Relaxed structures from a DFT study of these cases:
- SiHCl3 adsorbed on Si0.5Ge0.5(100)-(2×1), with one Cl on each dimer atom
- the reaction Cl* + SiHCl3 → H* + SiCl4 on Si0.5Ge0.5(100)-(2×1), with one Cl on each dimer atom
- the reaction SiHCl3 → SiHCl2* + Cl* (opening one of the surface's Si-Ge bonds) on Si0.5Ge0.5(100)-(2×1), with one Cl on each dimer atom

They can include metastable forms and reference structures, such as a clean host or a free molecule. Learned potentials proposed many of the starting structures, and made any amorphous part.

A slab (Cl11Ge28H17Si29), relaxed in r2SCAN+rVV10 with the first 32 atoms held:
85
Lattice="11.0667 0 0 0 11.0667 0 0 0 30" pbc="T T F"
H 3.596 0.844 6.008
H 9.13 0.837 6.006
H 4.704 1.918 6.013
H 10.255 1.961 6.027
H 0.814 3.578 6.035
H 6.37 3.603 6.013
H 1.926 4.693 6.019
H 7.489 4.716 6.039
H 9.122 6.337 6.039
H 3.593 6.368 6
H 4.722 7.494 6.027
H 10.248 7.492 6.04
H 0.82 9.111 6.042
H 6.348 9.117 6.04
H 1.931 10.231 6.012
H 7.464 10.232 6.009
Ge 2.767 0 6.954
Ge 8.3 0 6.954
Si 0 2.767 6.954
Ge 5.533 2.767 6.954
Ge 2.767 5.533 6.954
Si 8.3 5.533 6.954
Si 0 8.3 6.954
Si 5.533 8.3 6.954
Si 1.383 1.383 8.337
Ge 6.917 1.383 8.337
Si 4.15 4.15 8.337
Ge 9.683 4.15 8.337
Si 1.383 6.917 8.337
Si 6.917 6.917 8.337
Ge 4.15 9.683 8.337
Ge 9.683 9.683 8.337
Si 2.725 2.804 9.668
Si 0.047 5.514 9.697
Ge 5.537 5.533 9.717
Ge 2.753 8.28 9.735
Si 8.258 8.302 9.682
Si 5.546 11.048 9.71
Ge 0.001 0.044 9.757
Ge 8.33 2.743 9.78
Ge 4.114 1.383 10.987
Ge 9.661 6.898 10.985
Si 1.367 4.126 11.12
Si 6.937 4.163 11.062
Si 1.399 9.7 11.057
Si 9.713 1.4 11.216
Ge 4.163 6.922 11.209
Ge 6.904 9.665 11.157
Ge 5.537 2.774 12.37
Si 8.282 5.542 12.372
Ge 11.054 8.321 12.365
Si 2.768 11.053 12.371
Si 0.034 2.766 12.563
Ge 2.729 5.492 12.59
Si 5.537 8.307 12.629
Ge 8.337 11.061 12.615
Si 1.432 1.293 13.817
Si 6.972 6.848 13.844
Si 4.101 9.768 13.845
Ge 6.832 1.416 13.93
Ge 4.219 4.1 13.936
Ge 9.656 4.231 13.859
Ge 1.295 6.964 13.918
Si 9.773 9.628 13.895
Si 5.011 0.444 15.128
Ge 3.262 2.182 15.107
Ge 7.766 3.327 15.13
Si 6.041 5.098 15.121
Si 10.551 6.036 15.15
Ge 8.814 7.779 15.089
Ge 2.248 8.879 15.095
Si 0.481 10.607 15.08
Cl 11.048 0.064 16.994
Cl 5.555 5.652 17.032
Cl 5.494 10.975 17.043
Cl 2.642 2.693 17.117
Cl 11.016 5.542 17.077
Cl 8.258 8.317 17.108
Cl 2.757 8.392 17.139
Cl 8.306 2.851 17.17
H 5.473 2.789 18.33
Si 5.205 2.858 19.766
Cl 4.021 4.461 20.17
Cl 4.266 1.161 20.37
Cl 6.965 3.053 20.759

A slab (Cl11Ge28H17Si29), relaxed in r2SCAN+rVV10 with the first 32 atoms held:
85
Lattice="11.0667 0 0 0 11.0667 0 0 0 30" pbc="T T F"
H 3.596 0.844 6.008
H 9.13 0.837 6.006
H 4.704 1.918 6.013
H 10.255 1.961 6.027
H 0.814 3.578 6.035
H 6.37 3.603 6.013
H 1.926 4.693 6.019
H 7.489 4.716 6.039
H 9.122 6.337 6.039
H 3.593 6.368 6
H 4.722 7.494 6.027
H 10.248 7.492 6.04
H 0.82 9.111 6.042
H 6.348 9.117 6.04
H 1.931 10.231 6.012
H 7.464 10.232 6.009
Ge 2.767 0 6.954
Ge 8.3 0 6.954
Si 0 2.767 6.954
Ge 5.533 2.767 6.954
Ge 2.767 5.533 6.954
Si 8.3 5.533 6.954
Si 0 8.3 6.954
Si 5.533 8.3 6.954
Si 1.383 1.383 8.337
Ge 6.917 1.383 8.337
Si 4.15 4.15 8.337
Ge 9.683 4.15 8.337
Si 1.383 6.917 8.337
Si 6.917 6.917 8.337
Ge 4.15 9.683 8.337
Ge 9.683 9.683 8.337
Si 2.725 2.805 9.668
Si 0.047 5.514 9.697
Ge 5.536 5.533 9.717
Ge 2.753 8.28 9.735
Si 8.259 8.301 9.682
Si 5.546 11.048 9.71
Ge 0.002 0.043 9.757
Ge 8.33 2.744 9.779
Ge 4.114 1.384 10.987
Ge 9.661 6.897 10.987
Si 1.367 4.127 11.12
Si 6.935 4.163 11.061
Si 1.4 9.7 11.059
Si 9.715 1.401 11.214
Ge 4.162 6.921 11.208
Ge 6.904 9.665 11.155
Ge 5.535 2.775 12.37
Si 8.279 5.541 12.372
Ge 11.054 8.32 12.367
Si 2.768 11.056 12.374
Si 0.035 2.767 12.563
Ge 2.728 5.491 12.593
Si 5.536 8.306 12.627
Ge 8.338 11.061 12.609
Si 1.434 1.297 13.822
Si 6.97 6.848 13.844
Si 4.104 9.768 13.844
Ge 6.835 1.415 13.923
Ge 4.219 4.1 13.94
Ge 9.654 4.229 13.857
Ge 1.295 6.964 13.923
Si 9.772 9.631 13.892
Si 5.019 0.443 15.125
Ge 3.273 2.175 15.11
Ge 7.766 3.322 15.129
Si 6.047 5.093 15.121
Si 10.54 6.039 15.143
Ge 8.809 7.786 15.085
Ge 2.246 8.885 15.09
Si 0.477 10.611 15.078
Cl 11.045 0.067 16.993
Cl 5.591 5.618 17.047
Cl 5.5 10.999 17.045
Cl 2.708 2.638 17.147
Cl 10.966 5.529 17.078
Cl 8.258 8.319 17.107
Cl 2.745 8.417 17.143
Cl 8.273 2.84 17.173
H 2.759 5.533 18.295
Si 2.662 5.355 19.744
Cl 1.163 4.049 20.17
Cl 4.418 4.623 20.452
Cl 2.264 7.145 20.616

A slab (Cl11Ge28H17Si29), relaxed in r2SCAN+rVV10 with the first 32 atoms held:
85
Lattice="11.0667 0 0 0 11.0667 0 0 0 30" pbc="T T F"
H 3.596 0.844 6.008
H 9.13 0.837 6.006
H 4.704 1.918 6.013
H 10.255 1.961 6.027
H 0.814 3.578 6.035
H 6.37 3.603 6.013
H 1.926 4.693 6.019
H 7.489 4.716 6.039
H 9.122 6.337 6.039
H 3.593 6.368 6
H 4.722 7.494 6.027
H 10.248 7.492 6.04
H 0.82 9.111 6.042
H 6.348 9.117 6.04
H 1.931 10.231 6.012
H 7.464 10.232 6.009
Ge 2.767 0 6.954
Ge 8.3 0 6.954
Si 0 2.767 6.954
Ge 5.533 2.767 6.954
Ge 2.767 5.533 6.954
Si 8.3 5.533 6.954
Si 0 8.3 6.954
Si 5.533 8.3 6.954
Si 1.383 1.383 8.337
Ge 6.917 1.383 8.337
Si 4.15 4.15 8.337
Ge 9.683 4.15 8.337
Si 1.383 6.917 8.337
Si 6.917 6.917 8.337
Ge 4.15 9.683 8.337
Ge 9.683 9.683 8.337
Si 2.725 2.805 9.667
Si 0.047 5.514 9.697
Ge 5.536 5.533 9.717
Ge 2.753 8.28 9.735
Si 8.259 8.301 9.682
Si 5.547 11.047 9.709
Ge 0.002 0.043 9.757
Ge 8.331 2.742 9.779
Ge 4.115 1.383 10.985
Ge 9.66 6.898 10.987
Si 1.366 4.127 11.12
Si 6.936 4.162 11.059
Si 1.4 9.701 11.06
Si 9.715 1.4 11.215
Ge 4.163 6.923 11.209
Ge 6.905 9.665 11.157
Ge 5.537 2.774 12.367
Si 8.279 5.538 12.37
Ge 11.054 8.321 12.367
Si 2.772 11.057 12.372
Si 0.034 2.767 12.563
Ge 2.728 5.492 12.591
Si 5.537 8.307 12.629
Ge 8.337 11.061 12.614
Si 1.437 1.298 13.818
Si 6.969 6.843 13.842
Si 4.104 9.77 13.846
Ge 6.833 1.416 13.926
Ge 4.22 4.098 13.932
Ge 9.651 4.228 13.858
Ge 1.295 6.965 13.921
Si 9.772 9.628 13.896
Si 5.015 0.447 15.129
Ge 3.27 2.183 15.111
Ge 7.761 3.325 15.133
Si 6.038 5.094 15.124
Si 10.548 6.032 15.146
Ge 8.809 7.777 15.084
Ge 2.25 8.882 15.093
Si 0.482 10.613 15.074
Cl 11.044 0.104 16.98
Cl 5.552 5.623 17.039
Cl 5.499 11.007 17.05
Cl 2.717 2.687 17.139
Cl 11.011 5.504 17.067
Cl 8.197 8.321 17.09
Cl 2.778 8.405 17.137
Cl 8.274 2.842 17.176
H 11.017 8.369 18.336
Si 10.746 8.453 19.77
Cl 9.57 10.066 20.157
Cl 9.796 6.767 20.386
Cl 1.439 8.646 20.766

A slab (Cl11Ge28H17Si29), relaxed in r2SCAN+rVV10 with the first 32 atoms held:
85
Lattice="11.0667 0 0 0 11.0667 0 0 0 30" pbc="T T F"
H 3.596 0.844 6.008
H 9.13 0.837 6.006
H 4.704 1.918 6.013
H 10.255 1.961 6.027
H 0.814 3.578 6.035
H 6.37 3.603 6.013
H 1.926 4.693 6.019
H 7.489 4.716 6.039
H 9.122 6.337 6.039
H 3.593 6.368 6
H 4.722 7.494 6.027
H 10.248 7.492 6.04
H 0.82 9.111 6.042
H 6.348 9.117 6.04
H 1.931 10.231 6.012
H 7.464 10.232 6.009
Ge 2.767 0 6.954
Ge 8.3 0 6.954
Si 0 2.767 6.954
Ge 5.533 2.767 6.954
Ge 2.767 5.533 6.954
Si 8.3 5.533 6.954
Si 0 8.3 6.954
Si 5.533 8.3 6.954
Si 1.383 1.383 8.337
Ge 6.917 1.383 8.337
Si 4.15 4.15 8.337
Ge 9.683 4.15 8.337
Si 1.383 6.917 8.337
Si 6.917 6.917 8.337
Ge 4.15 9.683 8.337
Ge 9.683 9.683 8.337
Si 2.726 2.804 9.668
Si 0.047 5.514 9.697
Ge 5.537 5.532 9.717
Ge 2.753 8.281 9.735
Si 8.258 8.302 9.681
Si 5.546 11.048 9.71
Ge 0.001 0.044 9.757
Ge 8.331 2.743 9.779
Ge 4.115 1.383 10.988
Ge 9.66 6.899 10.986
Si 1.366 4.125 11.119
Si 6.937 4.161 11.062
Si 1.399 9.702 11.059
Si 9.714 1.4 11.216
Ge 4.164 6.923 11.207
Ge 6.905 9.666 11.156
Ge 5.539 2.771 12.372
Si 8.28 5.542 12.371
Ge 11.053 8.322 12.365
Si 2.768 11.057 12.375
Si 0.034 2.765 12.563
Ge 2.729 5.491 12.586
Si 5.538 8.308 12.627
Ge 8.337 11.061 12.617
Si 1.433 1.297 13.824
Si 6.969 6.847 13.843
Si 4.103 9.768 13.844
Ge 6.835 1.414 13.936
Ge 4.218 4.1 13.931
Ge 9.655 4.23 13.856
Ge 1.297 6.963 13.914
Si 9.774 9.628 13.898
Si 5.006 0.447 15.128
Ge 3.266 2.187 15.112
Ge 7.761 3.336 15.126
Si 6.034 5.1 15.121
Si 10.554 6.033 15.144
Ge 8.817 7.774 15.083
Ge 2.251 8.876 15.093
Si 0.485 10.605 15.08
Cl 0.002 0.06 17.002
Cl 5.548 5.625 17.038
Cl 2.717 2.687 17.141
Cl 11.017 5.539 17.071
Cl 8.252 8.284 17.109
Cl 2.753 8.387 17.137
Cl 5.451 10.989 17.056
Cl 8.277 2.895 17.179
H 8.235 0.06 18.319
Si 8.092 0.024 19.775
Cl 7.124 9.387 20.315
Cl 7.013 1.627 20.397
Cl 9.937 0.067 20.622

A slab (Cl11Ge28H17Si29), relaxed in r2SCAN+rVV10 with the first 32 atoms held:
85
Lattice="11.0667 0 0 0 11.0667 0 0 0 30" pbc="T T F"
H 3.596 0.844 6.008
H 9.13 0.837 6.006
H 4.704 1.918 6.013
H 10.255 1.961 6.027
H 0.814 3.578 6.035
H 6.37 3.603 6.013
H 1.926 4.693 6.019
H 7.489 4.716 6.039
H 9.122 6.337 6.039
H 3.593 6.368 6
H 4.722 7.494 6.027
H 10.248 7.492 6.04
H 0.82 9.111 6.042
H 6.348 9.117 6.04
H 1.931 10.231 6.012
H 7.464 10.232 6.009
Ge 2.767 0 6.954
Ge 8.3 0 6.954
Si 0 2.767 6.954
Ge 5.533 2.767 6.954
Ge 2.767 5.533 6.954
Si 8.3 5.533 6.954
Si 0 8.3 6.954
Si 5.533 8.3 6.954
Si 1.383 1.383 8.337
Ge 6.917 1.383 8.337
Si 4.15 4.15 8.337
Ge 9.683 4.15 8.337
Si 1.383 6.917 8.337
Si 6.917 6.917 8.337
Ge 4.15 9.683 8.337
Ge 9.683 9.683 8.337
Si 2.726 2.804 9.667
Si 0.047 5.514 9.697
Ge 5.537 5.532 9.717
Ge 2.754 8.28 9.735
Si 8.258 8.302 9.681
Si 5.546 11.048 9.71
Ge 0 0.044 9.756
Ge 8.331 2.743 9.78
Ge 4.115 1.383 10.987
Ge 9.66 6.899 10.984
Si 1.367 4.126 11.12
Si 6.937 4.163 11.062
Si 1.399 9.701 11.056
Si 9.714 1.4 11.215
Ge 4.164 6.922 11.209
Ge 6.904 9.665 11.157
Ge 5.538 2.773 12.37
Si 8.28 5.544 12.37
Ge 11.054 8.322 12.363
Si 2.767 11.055 12.37
Si 0.035 2.765 12.562
Ge 2.73 5.491 12.59
Si 5.538 8.306 12.63
Ge 8.337 11.06 12.614
Si 1.433 1.293 13.819
Si 6.971 6.847 13.847
Si 4.1 9.767 13.84
Ge 6.833 1.414 13.93
Ge 4.22 4.098 13.936
Ge 9.657 4.233 13.852
Ge 1.295 6.965 13.915
Si 9.774 9.627 13.894
Si 5.011 0.441 15.124
Ge 3.265 2.181 15.108
Ge 7.77 3.328 15.123
Si 6.042 5.094 15.124
Si 10.551 6.036 15.145
Ge 8.814 7.78 15.089
Ge 2.248 8.879 15.091
Si 0.48 10.607 15.079
Cl 11.047 0.064 16.994
Cl 5.569 5.625 17.044
Cl 5.496 10.958 17.036
Cl 2.671 2.684 17.127
Cl 11.019 5.541 17.072
Cl 8.259 8.318 17.108
Cl 2.759 8.39 17.134
Cl 8.338 2.851 17.155
H 5.493 2.704 18.336
Si 5.651 2.543 19.781
Cl 7.111 1.184 20.173
Cl 3.904 1.889 20.582
Cl 6.155 4.332 20.599

A slab (Cl11Ge28H17Si29), relaxed in r2SCAN+rVV10 with the first 32 atoms held:
85
Lattice="11.0667 0 0 0 11.0667 0 0 0 30" pbc="T T F"
H 3.596 0.844 6.008
H 9.13 0.837 6.006
H 4.704 1.918 6.013
H 10.255 1.961 6.027
H 0.814 3.578 6.035
H 6.37 3.603 6.013
H 1.926 4.693 6.019
H 7.489 4.716 6.039
H 9.122 6.337 6.039
H 3.593 6.368 6
H 4.722 7.494 6.027
H 10.248 7.492 6.04
H 0.82 9.111 6.042
H 6.348 9.117 6.04
H 1.931 10.231 6.012
H 7.464 10.232 6.009
Ge 2.767 0 6.954
Ge 8.3 0 6.954
Si 0 2.767 6.954
Ge 5.533 2.767 6.954
Ge 2.767 5.533 6.954
Si 8.3 5.533 6.954
Si 0 8.3 6.954
Si 5.533 8.3 6.954
Si 1.383 1.383 8.337
Ge 6.917 1.383 8.337
Si 4.15 4.15 8.337
Ge 9.683 4.15 8.337
Si 1.383 6.917 8.337
Si 6.917 6.917 8.337
Ge 4.15 9.683 8.337
Ge 9.683 9.683 8.337
Si 2.724 2.806 9.668
Si 0.046 5.514 9.698
Ge 5.537 5.532 9.717
Ge 2.751 8.28 9.736
Si 8.261 8.3 9.683
Si 5.546 11.048 9.709
Ge 0.002 0.043 9.757
Ge 8.33 2.742 9.779
Ge 4.115 1.385 10.986
Ge 9.66 6.898 10.991
Si 1.365 4.127 11.121
Si 6.937 4.162 11.062
Si 1.399 9.701 11.062
Si 9.715 1.401 11.216
Ge 4.162 6.923 11.208
Ge 6.905 9.664 11.156
Ge 5.537 2.775 12.37
Si 8.28 5.538 12.377
Ge 11.054 8.321 12.373
Si 2.771 11.058 12.375
Si 0.033 2.766 12.566
Ge 2.729 5.492 12.594
Si 5.536 8.306 12.628
Ge 8.338 11.06 12.615
Si 1.436 1.298 13.824
Si 6.966 6.843 13.848
Si 4.105 9.771 13.846
Ge 6.833 1.414 13.928
Ge 4.219 4.098 13.938
Ge 9.652 4.226 13.867
Ge 1.295 6.963 13.927
Si 9.774 9.629 13.902
Si 5.016 0.445 15.135
Ge 3.27 2.183 15.12
Ge 7.761 3.32 15.14
Si 6.038 5.092 15.131
Ge 8.807 7.779 15.09
Ge 2.252 8.881 15.095
Si 0.482 10.614 15.085
Si 10.546 6.034 15.154
Cl 11.045 0.115 16.99
Cl 5.559 5.614 17.05
Cl 10.998 5.53 17.085
Cl 8.215 8.314 17.104
Cl 2.802 8.398 17.131
Cl 5.5 11.004 17.055
Cl 2.721 2.685 17.15
Cl 8.274 2.834 17.182
H 11.035 8.423 18.355
Si 10.922 8.627 19.798
Cl 9.36 9.864 20.198
Cl 1.564 9.475 20.497
Cl 10.63 6.833 20.705

A slab (Cl7Ge28H17Si28), relaxed in r2SCAN+rVV10 with the first 32 atoms held:
80
Lattice="11.0667 0 0 0 11.0667 0 0 0 30" pbc="T T F"
H 3.596 0.844 6.008
H 9.13 0.837 6.006
H 4.704 1.918 6.013
H 10.255 1.961 6.027
H 0.814 3.578 6.035
H 6.37 3.603 6.013
H 1.926 4.693 6.019
H 7.489 4.716 6.039
H 9.122 6.337 6.039
H 3.593 6.368 6
H 4.722 7.494 6.027
H 10.248 7.492 6.04
H 0.82 9.111 6.042
H 6.348 9.117 6.04
H 1.931 10.231 6.012
H 7.464 10.232 6.009
Ge 2.767 0 6.954
Ge 8.3 0 6.954
Si 0 2.767 6.954
Ge 5.533 2.767 6.954
Ge 2.767 5.533 6.954
Si 8.3 5.533 6.954
Si 0 8.3 6.954
Si 5.533 8.3 6.954
Si 1.383 1.383 8.337
Ge 6.917 1.383 8.337
Si 4.15 4.15 8.337
Ge 9.683 4.15 8.337
Si 1.383 6.917 8.337
Si 6.917 6.917 8.337
Ge 4.15 9.683 8.337
Ge 9.683 9.683 8.337
Si 2.724 2.805 9.669
Si 0.048 5.514 9.697
Ge 5.535 5.533 9.714
Ge 2.753 8.28 9.735
Si 8.258 8.304 9.683
Si 5.546 11.047 9.709
Ge 0.002 0.042 9.757
Ge 8.331 2.743 9.778
Ge 4.114 1.382 10.985
Ge 9.66 6.898 10.985
Si 1.365 4.128 11.124
Si 6.935 4.163 11.056
Si 1.4 9.699 11.061
Si 9.715 1.399 11.213
Ge 4.163 6.922 11.207
Ge 6.903 9.666 11.161
Ge 5.539 2.771 12.361
Si 8.28 5.541 12.365
Ge 11.056 8.317 12.367
Si 2.771 11.055 12.375
Ge 8.333 0.002 12.616
Si 0.027 2.769 12.565
Ge 2.734 5.492 12.593
Si 5.536 8.301 12.633
Si 1.433 1.3 13.817
Si 6.97 6.836 13.845
Ge 6.846 1.444 13.931
Ge 4.231 4.097 13.929
Ge 9.627 4.22 13.856
Ge 1.298 6.961 13.927
Si 9.769 9.628 13.888
Si 4.105 9.768 13.851
Si 5.026 0.454 15.114
Ge 3.273 2.183 15.102
Si 6.064 5.068 15.123
Si 10.54 6.023 15.133
Ge 8.814 7.776 15.08
Ge 2.244 8.886 15.098
Si 0.475 10.613 15.068
Ge 7.782 3.316 15.185
H 8.181 2.977 16.624
Cl 11.024 0.097 16.977
Cl 5.537 5.64 17.025
Cl 5.519 11.028 17.043
Cl 2.724 2.679 17.137
Cl 10.958 5.488 17.068
Cl 8.262 8.305 17.107
Cl 2.74 8.414 17.152
